Relaxed structures: CaSnO3/KNbO3 on CaSnO3(001)

Each layer is strained to the substrate's lattice, and an alloy is one ordered cell. In a superlattice, the layers' middles were held while the interfaces relaxed.

Bulk CaSnO3, strained in its (001) plane, started from a⁻a⁻c⁻ tilts (CaSnO3), relaxed in r2SCAN:
{"group": "C2/c", "cell": {"a": 9.682, "b": 5.593, "c": 5.593, "beta": 124.58}, "sites": [["Ca", "4e", 0, 0.2493, 0.25], ["O", "4e", 0, 0.3406, 0.75], ["O", "8f", 0.2044, 0.0472, 0.6576], ["Sn", "4c", 0.25, 0.25, 0]]}
